Relaxed structures from a DFT study of O on Si's site at the antiphase boundary on (110) in SiC (F-43m)

They can include metastable forms and reference structures, such as a clean host or a free molecule. Learned potentials proposed many of the starting structures, and made any amorphous part.

A guest at one site (C176OSi175), relaxed in r2SCAN:
352
Lattice="6.1609 -8.7129 0 6.1609 8.7129 0 0 0 34.0665" pbc="T T T"
Si 4.716 -6.339 0.672
O 7.701 -5.863 0.665
C 6.312 -5.158 0.679
Si 1.54 -1.983 0.672
Si 4.627 -1.976 0.671
Si 7.701 -1.952 0.672
Si 10.776 -1.976 0.671
C 3.084 -0.898 0.678
C 6.157 -0.872 0.678
C 9.245 -0.872 0.678
Si 4.525 2.374 0.672
Si 7.701 2.387 0.671
C 6.112 3.471 0.678
C 9.291 3.471 0.678
C 2.93 3.555 0.679
C 6.157 7.815 0.678
Si 6.155 -8.533 2.229
Si 3.092 -4.152 2.224
C 4.63 -3.062 2.208
C 7.701 -3.017 2.227
Si 3.087 0.18 2.229
Si 6.154 0.22 2.221
Si 9.248 0.22 2.221
C 4.6 1.298 2.207
C 7.701 1.303 2.206
C 10.803 1.298 2.207
Si 6.149 4.561 2.224
C 7.701 5.639 2.205
C 4.612 5.651 2.208
Si 6.187 -4.117 2.252
Si 9.215 -4.117 2.252
C 1.54 1.14 2.409
Si 4.632 -6.325 3.741
Si 1.54 -1.986 3.745
Si 4.609 2.388 3.741
Si 7.701 2.389 3.743
Si 7.701 -6.33 3.756
C 6.17 -5.235 3.782
Si 4.629 -1.978 3.751
Si 10.774 -1.978 3.751
Si 7.701 -1.944 3.755
C 3.089 -0.911 3.792
C 6.156 -0.87 3.78
C 9.246 -0.87 3.78
C 3.071 3.478 3.782
C 6.155 3.47 3.777
C 9.247 3.47 3.777
C 6.152 7.802 3.792
Si 6.163 -8.508 5.334
Si 3.084 -4.149 5.333
Si 6.167 -4.144 5.338
Si 9.235 -4.144 5.338
C 4.627 -3.069 5.262
C 7.701 -3.053 5.26
Si 3.079 0.205 5.334
Si 6.157 0.22 5.333
Si 9.245 0.22 5.333
C 1.54 1.288 5.281
C 4.614 1.297 5.256
C 7.701 1.298 5.256
C 10.788 1.297 5.256
Si 6.157 4.564 5.333
C 4.614 5.644 5.262
C 7.701 5.64 5.26
Si 4.625 -6.338 6.782
Si 7.701 -6.339 6.796
Si 1.54 -1.986 6.782
Si 4.623 -1.983 6.784
Si 7.701 -1.976 6.785
Si 10.779 -1.983 6.784
Si 4.616 2.375 6.782
Si 7.701 2.376 6.783
C 6.164 -5.244 6.917
C 3.081 -0.893 6.915
C 6.16 -0.884 6.912
C 9.242 -0.884 6.912
C 3.077 3.469 6.917
C 6.159 3.466 6.913
C 9.244 3.466 6.913
C 6.16 7.82 6.915
C 6.162 -4.556 8.402
C 3.08 -0.203 8.399
C 6.16 -0.199 8.399
C 9.242 -0.199 8.399
C 3.079 4.157 8.402
C 6.16 4.155 8.398
C 9.243 4.155 8.398
C 6.161 8.51 8.399
Si 4.622 -3.464 8.53
Si 7.701 -3.461 8.531
Si 1.54 0.89 8.535
Si 4.619 0.893 8.529
Si 7.701 0.894 8.529
Si 10.783 0.893 8.529
Si 4.619 5.249 8.53
Si 7.701 5.248 8.529
Si 6.162 -5.657 9.98
Si 3.08 -1.301 9.979
Si 6.161 -1.299 9.979
Si 9.242 -1.299 9.979
Si 3.08 3.056 9.98
Si 6.16 3.056 9.978
Si 9.242 3.056 9.978
Si 6.161 7.412 9.979
C 4.621 -2.382 10.054
C 7.701 -2.38 10.054
C 1.54 1.974 10.057
C 4.62 1.975 10.053
C 7.701 1.975 10.053
C 10.782 1.975 10.053
C 4.62 6.331 10.054
C 7.701 6.33 10.053
C 6.161 -4.56 11.531
C 3.08 -0.204 11.531
C 6.161 -0.203 11.53
C 9.242 -0.203 11.53
C 3.08 4.153 11.531
C 6.161 4.153 11.53
C 9.242 4.153 11.53
C 6.161 8.509 11.531
Si 4.621 -3.473 11.566
Si 7.701 -3.473 11.567
Si 1.54 0.882 11.568
Si 4.62 0.883 11.566
Si 7.701 0.884 11.566
Si 10.782 0.883 11.566
Si 4.62 5.24 11.566
Si 7.701 5.239 11.566
Si 6.161 -5.653 13.082
C 4.621 -2.384 13.099
C 7.701 -2.384 13.099
Si 3.08 -1.297 13.082
Si 6.161 -1.296 13.082
Si 9.241 -1.296 13.082
C 1.54 1.972 13.1
C 4.62 1.972 13.098
C 7.701 1.972 13.098
C 10.782 1.972 13.098
Si 3.08 3.06 13.082
Si 6.161 3.06 13.082
Si 9.242 3.06 13.082
C 4.621 6.329 13.099
C 7.701 6.328 13.098
Si 6.161 7.416 13.082
C 6.161 -4.562 14.625
Si 4.621 -3.472 14.632
Si 7.701 -3.472 14.632
C 3.08 -0.206 14.625
C 6.161 -0.205 14.625
C 9.241 -0.205 14.625
Si 1.54 0.884 14.633
Si 4.621 0.884 14.632
Si 7.701 0.884 14.632
Si 10.782 0.884 14.632
C 3.08 4.151 14.625
C 6.161 4.151 14.625
C 9.241 4.151 14.625
Si 4.621 5.24 14.632
Si 7.701 5.24 14.632
C 6.161 8.507 14.625
Si 6.161 -5.652 16.169
C 4.621 -2.384 16.168
C 7.701 -2.384 16.168
Si 3.08 -1.296 16.168
Si 6.161 -1.296 16.168
Si 9.241 -1.296 16.168
C 1.54 1.972 16.169
C 4.621 1.972 16.168
C 7.701 1.972 16.168
C 10.782 1.972 16.168
Si 3.08 3.061 16.169
Si 6.161 3.061 16.168
Si 9.241 3.061 16.168
C 4.621 6.329 16.168
C 7.701 6.329 16.168
Si 6.161 7.417 16.168
C 6.161 -4.562 17.712
Si 4.621 -3.472 17.705
Si 7.701 -3.472 17.705
C 3.08 -0.205 17.712
C 6.161 -0.205 17.712
C 9.241 -0.205 17.712
Si 1.54 0.884 17.705
Si 4.621 0.884 17.705
Si 7.701 0.884 17.705
Si 10.782 0.884 17.705
C 3.08 4.151 17.712
C 6.161 4.151 17.712
C 9.241 4.151 17.712
Si 4.621 5.24 17.705
Si 7.701 5.24 17.705
C 6.161 8.507 17.712
C 4.621 -2.384 19.238
C 7.701 -2.384 19.238
C 1.54 1.972 19.238
C 4.621 1.972 19.238
C 7.701 1.972 19.238
C 10.782 1.972 19.238
C 4.621 6.328 19.238
C 7.701 6.328 19.238
Si 6.161 -5.653 19.255
Si 3.08 -1.297 19.255
Si 6.161 -1.297 19.255
Si 9.241 -1.297 19.255
Si 3.08 3.06 19.255
Si 6.161 3.06 19.255
Si 9.241 3.06 19.255
Si 6.161 7.416 19.255
C 6.161 -4.56 20.806
Si 4.621 -3.473 20.771
Si 7.701 -3.473 20.771
C 3.08 -0.204 20.806
C 6.161 -0.204 20.806
C 9.241 -0.204 20.806
Si 1.54 0.883 20.77
Si 4.621 0.883 20.771
Si 7.701 0.883 20.771
Si 10.782 0.883 20.771
C 3.08 4.153 20.806
C 6.161 4.153 20.806
C 9.241 4.153 20.806
Si 4.621 5.239 20.771
Si 7.701 5.239 20.771
C 6.161 8.509 20.806
C 4.621 -2.382 22.283
C 7.701 -2.381 22.283
C 1.54 1.974 22.282
C 4.62 1.975 22.283
C 7.701 1.975 22.284
C 10.782 1.975 22.283
C 4.621 6.331 22.283
C 7.701 6.331 22.283
Si 6.161 -5.657 22.357
Si 3.08 -1.301 22.357
Si 6.161 -1.3 22.358
Si 9.241 -1.3 22.358
Si 3.08 3.056 22.357
Si 6.161 3.056 22.358
Si 9.242 3.056 22.358
Si 6.161 7.412 22.357
Si 4.621 -3.464 23.807
Si 7.701 -3.463 23.807
Si 1.54 0.892 23.805
Si 4.62 0.893 23.807
Si 7.701 0.893 23.808
Si 10.782 0.893 23.807
Si 4.62 5.249 23.807
Si 7.701 5.249 23.807
C 6.161 -4.557 23.936
C 3.08 -0.201 23.937
C 6.161 -0.2 23.937
C 9.242 -0.2 23.937
C 3.08 4.156 23.936
C 6.161 4.156 23.938
C 9.242 4.156 23.938
C 6.161 8.512 23.937
C 6.162 -5.244 25.422
C 3.081 -0.89 25.422
C 6.161 -0.887 25.423
C 9.242 -0.887 25.423
C 3.08 3.469 25.422
C 6.16 3.468 25.423
C 9.242 3.468 25.423
C 6.161 7.823 25.422
Si 7.701 -6.338 25.548
Si 4.622 -6.338 25.553
Si 1.54 -1.983 25.553
Si 4.621 -1.982 25.552
Si 7.701 -1.98 25.552
Si 10.781 -1.982 25.552
Si 4.62 2.375 25.553
Si 7.701 2.375 25.554
Si 6.161 -8.504 27.001
Si 3.081 -4.146 27.003
Si 6.162 -4.144 27.001
Si 9.24 -4.144 27.001
Si 3.08 0.209 27.001
Si 6.16 0.213 27.003
Si 9.242 0.213 27.003
Si 6.16 4.567 27.003
C 4.622 -3.064 27.076
C 7.701 -3.06 27.077
C 1.54 1.29 27.068
C 4.619 1.293 27.078
C 7.701 1.294 27.078
C 10.783 1.293 27.078
C 4.62 5.649 27.076
C 7.701 5.647 27.077
Si 4.625 -6.328 28.591
Si 7.701 -6.332 28.578
C 6.164 -5.241 28.551
Si 1.54 -1.976 28.591
Si 4.622 -1.973 28.589
Si 7.701 -1.966 28.589
Si 10.78 -1.973 28.589
C 3.081 -0.889 28.553
C 6.16 -0.881 28.556
C 9.243 -0.881 28.556
Si 4.617 2.385 28.591
Si 7.701 2.386 28.59
C 3.077 3.472 28.551
C 6.159 3.47 28.554
C 9.244 3.47 28.554
C 6.161 7.824 28.553
Si 6.163 -8.511 30.106
Si 3.084 -4.152 30.107
Si 6.167 -4.148 30.102
Si 9.235 -4.148 30.102
C 4.627 -3.067 30.12
C 7.701 -3.051 30.122
Si 3.078 0.202 30.106
Si 6.157 0.216 30.107
Si 9.245 0.216 30.107
C 1.54 1.292 30.102
C 4.614 1.299 30.126
C 7.701 1.3 30.125
C 10.788 1.299 30.126
Si 6.157 4.561 30.107
C 4.614 5.646 30.12
C 7.701 5.643 30.122
Si 7.701 -6.331 31.645
Si 7.701 -1.946 31.648
C 3.089 -0.909 31.64
C 6.152 7.804 31.64
Si 4.632 -6.326 31.661
C 6.17 -5.234 31.651
Si 1.54 -1.986 31.657
Si 4.629 -1.979 31.651
Si 10.774 -1.979 31.651
C 6.156 -0.869 31.651
C 9.246 -0.869 31.651
Si 4.609 2.387 31.661
Si 7.701 2.388 31.66
C 3.071 3.479 31.651
C 6.155 3.471 31.654
C 9.247 3.471 31.654
C 1.54 1.135 32.995
Si 6.154 -8.534 33.194
Si 3.092 -4.153 33.198
Si 6.187 -4.118 33.172
Si 9.215 -4.118 33.172
C 4.629 -3.062 33.198
C 7.701 -3.018 33.18
Si 3.087 0.178 33.194
Si 6.154 0.219 33.202
Si 9.248 0.219 33.202
C 4.6 1.298 33.2
C 7.701 1.303 33.2
C 10.802 1.298 33.2
Si 6.149 4.56 33.198
C 7.701 5.638 33.201
C 4.612 5.651 33.198

A guest at one site (C176OSi175), relaxed in r2SCAN:
352
Lattice="6.1609 -8.7129 0 6.1609 8.7129 0 0 0 34.0665" pbc="T T T"
Si 4.623 -6.33 0.674
Si 7.704 -6.33 0.673
C 6.164 -5.241 0.681
Si 1.543 -1.974 0.674
Si 4.623 -1.974 0.674
Si 7.704 -1.974 0.674
Si 10.784 -1.974 0.673
C 3.083 -0.885 0.68
C 6.164 -0.884 0.681
C 9.244 -0.884 0.681
Si 4.623 2.382 0.674
Si 7.704 2.383 0.674
C 3.083 3.472 0.68
C 6.164 3.472 0.68
C 9.244 3.472 0.681
C 6.164 7.828 0.68
Si 6.166 -8.508 2.224
Si 3.086 -4.152 2.225
Si 6.166 -4.152 2.224
Si 9.247 -4.151 2.224
C 4.626 -3.064 2.208
C 7.706 -3.064 2.208
Si 3.086 0.205 2.224
Si 6.166 0.205 2.225
Si 9.247 0.205 2.224
C 1.545 1.293 2.207
C 4.626 1.293 2.208
C 7.706 1.293 2.208
C 10.787 1.293 2.208
Si 6.166 4.561 2.224
C 4.626 5.649 2.207
C 7.706 5.649 2.207
Si 4.628 -6.333 3.741
Si 7.709 -6.333 3.739
Si 1.548 -1.977 3.74
Si 4.628 -1.977 3.742
Si 7.709 -1.977 3.741
Si 10.789 -1.977 3.74
Si 4.628 2.38 3.741
Si 7.709 2.38 3.741
C 6.169 -5.246 3.776
C 3.088 -0.89 3.776
C 6.169 -0.89 3.777
C 9.249 -0.89 3.776
C 3.088 3.467 3.776
C 6.168 3.467 3.776
C 9.249 3.467 3.777
C 6.169 7.823 3.775
Si 6.171 -8.508 5.327
Si 3.091 -4.152 5.329
Si 6.171 -4.152 5.328
Si 9.252 -4.151 5.327
C 4.631 -3.07 5.255
C 7.711 -3.07 5.254
Si 3.091 0.204 5.328
Si 6.171 0.205 5.329
Si 9.251 0.205 5.328
C 1.551 1.286 5.251
C 4.631 1.286 5.254
C 7.711 1.287 5.255
C 10.792 1.287 5.253
Si 6.171 4.561 5.328
C 4.631 5.643 5.252
C 7.711 5.642 5.253
Si 4.633 -6.347 6.778
Si 7.714 -6.347 6.775
Si 1.553 -1.991 6.778
Si 4.634 -1.992 6.781
Si 7.713 -1.99 6.779
Si 10.794 -1.99 6.777
Si 4.633 2.366 6.779
Si 7.713 2.366 6.78
C 6.174 -5.254 6.908
C 3.094 -0.899 6.908
C 6.173 -0.897 6.91
C 9.254 -0.896 6.908
C 3.093 3.46 6.907
C 6.173 3.46 6.909
C 9.254 3.459 6.91
C 6.174 7.816 6.906
C 6.178 -4.57 8.394
C 3.098 -0.215 8.395
C 6.176 -0.212 8.398
C 9.256 -0.21 8.394
C 3.096 4.146 8.393
C 6.176 4.146 8.395
C 9.257 4.145 8.397
C 6.177 8.502 8.391
Si 4.638 -3.476 8.529
Si 7.717 -3.474 8.524
Si 1.559 0.879 8.517
Si 4.637 0.882 8.525
Si 7.715 0.883 8.527
Si 10.797 0.882 8.523
Si 4.636 5.24 8.522
Si 7.717 5.238 8.525
Si 6.181 -5.675 9.97
C 7.718 -2.394 10.05
Si 3.103 -1.319 9.975
Si 6.178 -1.314 9.98
Si 9.257 -1.31 9.973
C 1.563 1.957 10.04
C 10.799 1.962 10.049
Si 3.1 3.044 9.971
Si 6.177 3.045 9.976
Si 9.258 3.044 9.978
C 4.638 6.322 10.046
C 7.719 6.318 10.05
Si 6.179 7.4 9.97
C 4.641 -2.401 10.058
C 4.638 1.961 10.051
C 7.716 1.962 10.053
C 6.183 -4.579 11.524
C 3.112 -0.234 11.531
C 6.178 -0.221 11.535
C 9.257 -0.215 11.525
Si 1.571 0.857 11.544
C 3.101 4.145 11.521
C 6.179 4.144 11.527
C 9.259 4.138 11.533
C 6.183 8.498 11.519
Si 4.644 -3.498 11.573
Si 7.719 -3.488 11.561
Si 4.642 0.868 11.565
Si 7.717 0.872 11.568
Si 10.8 0.869 11.56
Si 4.64 5.233 11.559
Si 7.72 5.228 11.564
Si 6.196 -5.697 13.054
C 4.667 -2.444 13.132
C 7.716 -2.402 13.094
Si 3.113 -1.33 13.091
Si 6.179 -1.316 13.091
Si 9.254 -1.309 13.075
C 1.573 1.95 13.058
C 4.64 1.965 13.094
C 7.717 1.963 13.1
C 10.801 1.958 13.094
Si 9.26 3.047 13.087
Si 3.106 3.055 13.07
Si 6.18 3.055 13.082
C 4.643 6.328 13.088
C 7.722 6.317 13.098
Si 6.181 7.411 13.073
C 6.298 -4.672 14.642
Si 7.755 -3.473 14.636
C 3.092 -0.212 14.618
C 6.163 -0.214 14.628
C 9.235 -0.226 14.614
Si 1.549 0.875 14.582
Si 4.628 0.882 14.63
Si 7.703 0.877 14.637
Si 10.78 0.869 14.624
C 9.26 4.134 14.637
C 3.126 4.165 14.606
C 6.181 4.152 14.623
Si 7.722 5.237 14.636
Si 4.652 5.253 14.625
C 6.17 8.509 14.614
Si 4.67 -3.548 14.694
O 6.487 -5.659 15.827
C 1.519 2.08 16.034
Si 3.1 3.102 16.148
C 4.62 -2.392 16.18
C 7.702 -2.388 16.171
Si 3.075 -1.291 16.163
Si 6.158 -1.3 16.175
Si 9.239 -1.293 16.174
C 10.562 1.825 16.176
C 4.609 1.979 16.162
C 7.669 1.969 16.174
Si 6.149 3.067 16.17
Si 9.213 3.062 16.184
C 4.625 6.339 16.166
C 7.699 6.334 16.168
Si 6.161 7.43 16.165
Si 4.586 -3.451 17.729
Si 7.697 -3.454 17.72
C 3.034 -0.152 17.678
C 6.137 -0.201 17.715
C 9.212 -0.216 17.73
Si 4.6 0.9 17.701
Si 7.68 0.885 17.712
Si 10.753 0.881 17.729
Si 1.471 0.966 17.661
C 3.071 4.167 17.707
C 6.147 4.161 17.713
C 9.22 4.16 17.721
Si 4.613 5.256 17.707
Si 7.686 5.252 17.709
C 6.142 8.531 17.704
C 6.137 -4.401 17.94
Si 3.04 -1.253 19.25
C 1.514 1.998 19.23
C 4.601 1.985 19.238
C 7.683 1.979 19.244
C 4.607 6.344 19.242
C 7.68 6.348 19.238
Si 6.132 -5.64 19.29
C 7.688 -2.362 19.261
C 4.576 -2.341 19.254
Si 6.138 -1.283 19.265
Si 9.223 -1.287 19.275
C 10.761 1.98 19.253
Si 3.062 3.077 19.252
Si 6.145 3.07 19.258
Si 9.223 3.069 19.263
Si 6.145 7.438 19.255
C 6.134 -4.541 20.844
Si 7.679 -3.46 20.784
Si 4.595 -3.45 20.781
C 3.055 -0.178 20.81
C 6.141 -0.189 20.816
C 9.225 -0.19 20.823
Si 1.517 0.904 20.769
Si 4.602 0.899 20.775
Si 7.684 0.894 20.78
Si 10.762 0.896 20.786
C 3.062 4.166 20.808
C 6.144 4.165 20.81
C 9.222 4.167 20.813
Si 4.605 5.253 20.774
Si 7.684 5.256 20.773
C 6.143 8.525 20.811
C 4.6 -2.363 22.297
C 7.684 -2.369 22.298
C 1.52 1.992 22.287
C 4.604 1.989 22.289
C 7.685 1.987 22.293
C 10.764 1.987 22.298
C 4.605 6.343 22.29
C 7.684 6.345 22.288
Si 6.14 -5.641 22.382
Si 3.061 -1.282 22.362
Si 6.143 -1.286 22.368
Si 9.225 -1.289 22.37
Si 3.063 3.07 22.362
Si 6.145 3.069 22.364
Si 9.224 3.07 22.367
Si 6.144 7.426 22.363
Si 7.686 -3.452 23.82
Si 4.604 -3.45 23.818
Si 1.524 0.907 23.812
Si 4.605 0.906 23.814
Si 7.687 0.904 23.817
Si 10.766 0.904 23.819
Si 4.606 5.261 23.814
Si 7.686 5.262 23.814
C 3.064 -0.185 23.944
C 6.146 -0.188 23.947
C 3.065 4.167 23.945
C 6.146 4.168 23.945
C 9.226 4.168 23.947
C 6.146 8.524 23.944
C 6.145 -4.544 23.958
C 9.227 -0.19 23.95
C 6.148 -5.234 25.44
C 3.068 -0.877 25.43
C 6.149 -0.878 25.432
C 9.229 -0.879 25.435
C 3.068 3.478 25.431
C 6.149 3.478 25.431
C 9.229 3.478 25.432
C 6.149 7.835 25.431
Si 4.609 -6.328 25.565
Si 7.688 -6.328 25.562
Si 1.528 -1.971 25.561
Si 4.608 -1.971 25.563
Si 7.689 -1.972 25.565
Si 10.77 -1.972 25.562
Si 4.609 2.385 25.561
Si 7.69 2.385 25.562
Si 6.151 -8.493 27.012
Si 3.071 -4.137 27.012
Si 6.151 -4.136 27.016
Si 9.231 -4.137 27.012
Si 3.071 0.22 27.011
Si 6.151 0.22 27.012
Si 9.232 0.219 27.014
Si 6.151 4.576 27.011
C 4.611 -3.054 27.087
C 7.691 -3.055 27.088
C 1.53 1.301 27.085
C 4.611 1.301 27.085
C 7.692 1.301 27.086
C 10.772 1.301 27.088
C 4.611 5.657 27.086
C 7.692 5.658 27.085
Si 4.613 -6.322 28.601
Si 7.694 -6.322 28.6
C 6.153 -5.235 28.566
Si 1.533 -1.965 28.599
Si 4.613 -1.965 28.6
Si 7.694 -1.965 28.601
Si 10.774 -1.966 28.599
C 3.073 -0.878 28.563
C 6.154 -0.878 28.564
C 9.234 -0.879 28.565
Si 4.614 2.391 28.599
Si 7.694 2.391 28.6
C 3.073 3.478 28.563
C 6.154 3.478 28.563
C 9.234 3.478 28.564
C 6.154 7.834 28.563
Si 6.156 -8.501 30.116
Si 3.076 -4.144 30.116
Si 6.156 -4.144 30.117
Si 9.237 -4.144 30.116
C 4.616 -3.056 30.133
C 7.696 -3.056 30.133
Si 3.076 0.213 30.116
Si 6.156 0.213 30.116
Si 9.237 0.212 30.117
C 1.535 1.3 30.132
C 4.616 1.3 30.132
C 7.696 1.3 30.133
C 10.777 1.3 30.133
Si 6.156 4.569 30.116
C 4.616 5.656 30.132
C 7.696 5.657 30.132
Si 4.618 -6.327 31.667
Si 7.699 -6.327 31.666
C 6.159 -5.237 31.66
Si 1.538 -1.97 31.666
Si 4.618 -1.97 31.667
Si 7.699 -1.97 31.667
Si 10.779 -1.97 31.666
C 3.078 -0.881 31.659
C 6.159 -0.881 31.66
C 9.239 -0.881 31.66
Si 4.618 2.386 31.666
Si 7.699 2.386 31.667
C 3.078 3.476 31.659
C 6.159 3.476 31.659
C 9.239 3.476 31.66
C 6.159 7.832 31.659
Si 6.161 -8.505 33.203
Si 3.081 -4.149 33.204
Si 6.161 -4.149 33.204
Si 9.242 -4.149 33.203
C 4.621 -3.06 33.204
C 7.701 -3.06 33.204
Si 3.081 0.208 33.203
Si 6.161 0.208 33.204
Si 9.242 0.208 33.204
C 1.54 1.296 33.203
C 4.621 1.296 33.203
C 7.701 1.296 33.204
C 10.782 1.296 33.204
Si 6.161 4.564 33.203
C 4.621 5.653 33.203
C 7.701 5.653 33.203
